Relaxed structures: amorphous Nb51Si49 oxide

A learned potential made each cell by melting and quenching, and DFT then relaxed it at 0 K.

A cell of the glass, with its volume free (Nb16O70Si15), relaxed in r2SCAN+rVV10:
101
Lattice="11.5641 0 0 0 11.5641 0 0 0 11.5641" pbc="T T T"
O 2.408 7.577 0.146
Nb 1.539 9.278 0.117
O 11.273 10.363 0.209
O 4.464 6.036 0.609
O 9.149 2.355 0.898
O 7.186 5.111 1.023
O 6.039 2.722 1.138
O 9.092 7.366 1.146
O 6.912 10.091 1.44
O 1.658 10.619 1.696
O 0.636 8.415 1.817
Si 6.42 4.003 2.019
O 10.841 0.731 2.151
Si 4.413 6.035 2.229
Nb 11.46 10.54 2.226
Si 9.464 1.572 2.292
O 9.636 9.665 2.337
O 8.207 0.627 2.606
Si 9.248 8.137 2.593
O 5.07 4.622 2.66
O 2.885 6.266 2.683
O 5.4 7.193 2.757
Nb 1.383 7.296 3.24
O 7.404 3.726 3.281
Nb 7.031 10.808 3.268
O 7.911 7.778 3.417
O 9.749 2.614 3.48
O 10.487 7.562 3.503
O 5.687 0.493 3.735
O 9.573 5.21 3.672
Si 6.351 7.75 3.938
Si 8.838 3.818 4.016
O 5.991 9.318 4.074
O 11.506 10.408 4.217
O 2.116 3.373 4.334
O 2.037 8.452 4.308
O 0.531 5.963 4.423
Si 10.511 6.24 4.476
O 8.142 10.612 4.747
O 6.246 6.754 5.237
Nb 5.255 1.035 5.503
O 3.888 5.376 5.494
O 4.76 2.766 5.551
O 8.777 3.757 5.609
Nb 2.771 3.742 5.86
O 9.958 6.621 5.947
Nb 11.337 10.478 6.031
O 3.925 11.519 6.241
O 10.122 0.336 6.376
O 6.772 0.555 6.435
O 9.643 9.376 6.464
Nb 5.377 5.608 6.583
O 1.351 11.302 6.56
Nb 7.988 10.528 6.749
O 2.589 2.059 6.847
O 0.455 8.732 6.836
O 1.208 4.24 7.003
O 6.748 4.35 7.037
Si 2.651 0.502 7.138
Si 8.293 3.882 7.133
Nb 10.562 7.775 7.359
O 7.003 9.185 7.498
O 8.739 2.458 7.782
O 4.127 4.521 7.848
O 5.472 6.974 7.849
O 0.15 1.934 8.006
O 9.063 4.986 8.035
Nb 10.013 1.131 8.23
Si 0.879 3.363 8.329
O 8.521 11.303 8.33
O 11.16 6.419 8.537
O 4.612 9.726 8.524
O 2.908 0.222 8.711
O 11.031 10.954 8.742
O 9.632 8.468 8.905
Nb 5.816 8.446 9.036
Si 10.261 5.206 9.108
O 5.472 1.042 9.217
O 2.2 3.266 9.265
O 11.263 3.985 9.292
Si 3.494 4.241 9.305
Nb 4.328 11.203 9.838
O 3.021 5.626 9.999
Nb 10.423 9.797 10.048
O 9.739 1.317 10.138
O 4.558 7.733 10.22
O 0.429 8.701 10.188
O 4.588 3.524 10.291
O 7.479 2.837 10.399
O 7.191 7.335 10.362
O 6.143 10.057 10.429
O 9.516 5.508 10.534
Nb 5.674 2.125 10.867
O 2.937 10.17 10.876
Si 3.585 6.73 11.018
O 8.744 9.922 11.015
Si 8.526 1.804 11.074
O 7.43 0.586 11.368
O 4.595 0.67 11.485
Nb 8.141 6.314 11.506
Si 7.318 10.501 11.486

A cell of the glass, with its volume free (Nb16O70Si15), relaxed in r2SCAN+rVV10:
101
Lattice="11.6488 0 0 0 11.6488 0 0 0 11.6488" pbc="T T T"
O 4.953 0.798 0.298
O 7.303 11.277 0.463
O 4.415 5.139 0.699
Si 8.475 0.711 0.832
O 0.346 1.197 1.227
O 2.778 2.217 1.165
O 4.511 9.5 1.193
Nb 6.345 9.515 1.234
Si 11.233 11.425 1.224
Si 8.135 3.601 1.409
Si 4.218 1.509 1.534
O 6.814 7.776 1.462
O 7.878 2.011 1.578
O 9.668 11.617 1.602
Si 1.392 2.141 2.008
O 9.617 3.901 2.02
O 5.165 2.676 2.132
O 7.051 4.601 2.118
O 0.614 3.547 2.184
Nb 4.917 4.574 2.323
O 9.151 6.954 2.434
O 0.172 10.504 2.39
O 3.903 0.348 2.65
O 7.241 10.174 2.827
Si 10.932 4.052 2.946
Nb 7.344 6.571 3.068
O 5.492 6.17 3.242
O 11.188 5.568 3.434
O 1.774 1.553 3.487
O 3.499 4.363 3.605
O 0.387 8.253 3.735
Nb 10.487 7.305 3.781
O 9.708 9.291 3.835
Si 2.869 0.409 3.899
Si 8.107 9.53 4.042
O 8.497 1.187 4.245
O 7.417 8.042 4.226
Nb 0.176 10.237 4.271
O 2.016 10.723 4.285
O 10.789 3.222 4.395
O 8.042 5.395 4.468
O 10.954 0.114 4.829
O 3.743 0.726 5.232
O 6.298 3.167 5.207
O 1.471 4.025 5.203
Si 3.034 4.383 5.169
O 7.88 10.32 5.42
Nb 9.618 1.55 5.478
O 10.019 7.129 5.595
Si 0.031 3.684 5.777
O 3.272 5.819 5.871
Nb 7.473 4.555 6.033
O 8.803 3.2 6.116
O 3.821 3.332 6.107
O 0.003 9.461 6.152
O 5.901 5.661 6.381
O 6.453 0.7 6.628
O 11.499 2.34 6.64
O 11.104 4.963 6.556
O 4.565 7.892 6.582
Nb 5.383 2.39 6.668
Si 3.325 0.23 6.756
Si 4.492 6.303 6.821
Si 10.071 6.144 6.914
O 3.686 10.324 6.892
O 1.753 0.452 6.974
O 9.018 0.713 7.176
Nb 7.504 10.919 7.155
O 8.591 5.632 7.259
Si 4.615 9.184 7.523
O 6.154 9.696 7.62
O 4.186 1.224 7.694
Nb 10.857 9.025 7.736
O 6.355 3.493 7.827
O 9.207 9.741 7.756
O 10.698 7.146 8.043
Nb 0.934 1.597 8.303
O 4.18 5.959 8.421
O 1.721 3.074 8.666
O 10.767 1.342 9.038
O 8.622 3.185 8.982
O 4.082 8.73 8.971
O 0.281 9.739 9.1
O 7.576 11.484 9.142
Nb 8.964 1.383 9.179
O 1.476 0.385 9.754
O 4.476 11.087 9.809
Nb 6.919 3.736 9.863
O 6.509 5.769 9.977
O 6.632 1.884 10.107
O 4.965 3.814 10.195
Nb 4.712 5.682 10.222
Si 0.97 10.618 10.308
Nb 5.999 0.053 10.505
Nb 4.029 9.184 10.817
O 6.076 9.591 10.899
O 2.23 9.772 10.926
O 9.093 1.184 11.059
O 4.038 7.338 11.08
O 11.45 10.74 11.428
O 7.92 3.939 11.473

A cell of the glass, with its volume free (Nb16O70Si15), relaxed in r2SCAN+rVV10:
101
Lattice="11.6371 0 0 0 11.6371 0 0 0 11.6371" pbc="T T T"
O 7.561 6.541 0.22
Nb 4.548 3.494 0.329
O 11.486 5.987 0.253
O 4.698 1.601 0.401
Nb 3.61 9.833 0.947
O 2.194 10.951 0.984
O 3.252 7.965 1.104
Nb 9.029 1.416 1.162
O 9.481 3.263 1.172
O 7.267 1.173 1.422
O 5.257 10.772 1.393
O 0.721 3.846 1.508
O 3.531 4.507 1.694
Si 0.315 5.402 1.704
Si 6.957 6.455 1.695
O 5.359 6.469 1.793
Nb 5.431 0.868 2.078
O 9.984 0.274 2.226
O 1.085 1.302 2.271
O 1.538 6.227 2.323
Nb 3.482 6.483 2.309
O 5.41 2.948 2.46
O 7.621 5.149 2.481
O 10.566 5.505 2.56
O 7.507 7.72 2.556
Si 0.862 2.802 2.754
Nb 9.178 4.211 2.816
O 9.147 9.52 2.814
O 3.69 1.209 2.995
O 3.379 10.087 2.99
Nb 2.196 11.491 3.046
O 0.499 10.302 3.181
O 8.633 2.488 3.534
O 11.093 2.917 3.551
Nb 3.981 3.398 3.604
O 2.082 3.29 3.72
Nb 10.427 10.575 3.682
O 6.158 0.362 3.829
O 3.538 7.523 3.858
O 4.236 5.256 3.99
Nb 8.148 8.466 4.147
O 9.535 4.467 4.827
O 6.252 7.691 4.792
O 2.019 0.197 4.928
O 10.196 0.432 4.918
Nb 9.914 2.275 5.043
O 8.616 6.862 5.032
O 10.088 9.071 5.021
O 7.527 10.062 4.98
Si 6.363 11.195 5.205
Nb 4.758 6.851 5.253
O 4.578 3.015 5.354
Si 9.628 5.817 5.721
O 5.039 10.402 5.658
O 11.041 6.628 5.801
O 0.551 10.088 6.111
O 11.323 2.785 6.302
O 6.761 0.512 6.446
O 8.623 2.293 6.396
O 5.208 5.35 6.404
Si 1.684 11.24 6.392
O 4.024 8.11 6.452
Nb 11.397 8.409 6.471
Si 4.991 3.773 6.763
Si 4.286 9.674 6.871
O 2.905 10.473 7.107
Si 7.338 1.782 7.248
O 9.174 5.38 7.21
O 6.282 2.988 7.345
O 1.147 0.772 7.362
O 1.304 7.766 7.387
O 3.774 3.582 7.799
O 10.303 8.788 7.899
Nb 0.033 2.198 8.035
O 5.125 9.677 8.263
Si 9.907 4.982 8.589
O 7.873 1.317 8.709
O 10.245 3.43 8.723
O 2.39 5.626 8.655
O 11.309 5.836 8.742
Si 2.052 7.195 8.727
O 7.974 8.038 8.741
O 10.53 0.832 8.754
O 1.418 3.173 8.859
Si 2.783 4.087 8.966
O 6.417 5.452 9.061
O 3.397 7.958 9.074
Si 9.178 9.02 9.09
O 8.808 10.562 9.259
Si 9.09 0.517 9.418
Si 4.615 8.873 9.592
O 9.198 5.769 9.857
Nb 7.182 6.693 9.955
O 1.018 7.58 9.953
O 5.751 7.949 10.25
Nb 10.983 6.847 10.347
O 3.431 3.894 10.427
O 9.943 8.431 10.432
O 4.041 9.87 10.723
O 9.192 0.88 11.004
O 6.091 4.162 11.611

A cell of the glass, with its volume free (Nb16O70Si15), relaxed in r2SCAN+rVV10:
101
Lattice="11.3598 0 0 0 11.3598 0 0 0 11.3598" pbc="T T T"
Nb 2.67 5.26 0.121
O 11.046 2.462 0.157
O 5.104 7.979 0.289
O 0.348 8.766 0.326
Si 4.106 9.252 0.301
O 6.692 5.68 0.544
Si 0.286 1.02 0.646
Nb 5.982 4.02 0.604
O 4.97 10.591 0.578
O 9.5 6.635 0.71
Si 0.011 3.912 0.784
O 7.474 9.776 0.917
O 4.226 3.121 1.053
O 1.754 1.325 1.262
O 1.565 3.931 1.34
O 6.726 0.966 1.407
O 3.062 9.004 1.49
Si 6.316 10.754 1.457
Nb 1.458 7.984 1.616
O 10.592 0.469 1.743
O 10.32 4.427 1.901
Si 10.073 6.039 2.128
O 2.662 6.271 2.08
O 6.879 3.379 2.167
Nb 2.895 2.498 2.309
O 0.144 6.78 2.329
Si 7.111 1.864 2.718
O 3.914 0.835 2.832
O 1.057 9.346 2.924
O 6.084 10.395 3.021
O 8.6 1.481 3.148
Si 10.132 1.087 3.167
O 3.39 4.109 3.315
O 9.107 6.251 3.378
Si 3.171 5.71 3.554
O 10.977 2.381 3.658
O 4.457 6.636 3.871
O 6.207 1.509 4.024
O 2.065 1.939 4
O 10.292 8.487 4.135
Nb 4.92 0.085 4.152
O 10.669 0.015 4.285
O 6.863 7.297 4.463
Nb 0.29 9.601 4.624
O 2.135 5.936 4.803
Nb 8.689 7.531 4.763
O 4.444 9.601 4.756
Nb 0.649 1.679 5.165
Nb 5.176 7.922 5.179
O 1.675 8.466 5.313
O 8.303 9.362 5.352
O 1.227 11.217 5.818
O 4.405 0.722 5.957
O 10.135 2.135 6.197
O 1.362 2.778 6.445
O 9.235 6.919 6.417
Nb 2.135 6.995 6.423
O 4.067 7.085 6.419
O 11.013 9.376 6.631
O 6.255 8.581 6.679
Si 7.593 9.476 6.804
O 0.361 6.883 7.167
O 7.28 11.02 7.177
O 2.339 5.222 7.501
Nb 0.858 10.645 7.727
Nb 4.229 0.719 7.799
Nb 10.279 7.913 7.818
O 2.441 8.587 7.858
O 8.64 8.931 7.943
Nb 9.844 2.334 7.952
O 11.059 0.587 8.088
O 3.425 2.459 8.146
O 8.368 3.613 8.092
O 4.567 10.207 8.122
Nb 1.914 3.616 8.19
O 2.402 0.102 8.332
O 11.335 3.294 8.586
Si 7.25 0.328 8.67
O 5.862 1.199 8.658
Si 3.745 8.94 8.758
O 8.611 1.15 8.913
O 4.761 7.663 9.039
O 6.691 5.551 9.087
O 0.071 9.325 9.08
Si 7.677 4.304 9.381
O 10.128 6.957 9.463
O 7.117 10.553 9.815
O 2.232 4.123 10.039
O 8.924 4.76 10.305
Nb 5.921 6.88 10.311
O 7.448 7.99 10.31
O 3.307 9.416 10.261
O 6.783 3.328 10.415
Si 11.066 9.774 10.613
Si 9.957 5.926 10.682
Si 7.904 9.493 10.744
O 9.482 9.731 10.707
O 0.317 11.268 10.831
O 11.349 5.103 11.019
O 4.499 5.322 11.024
O 2.075 6.904 11.132
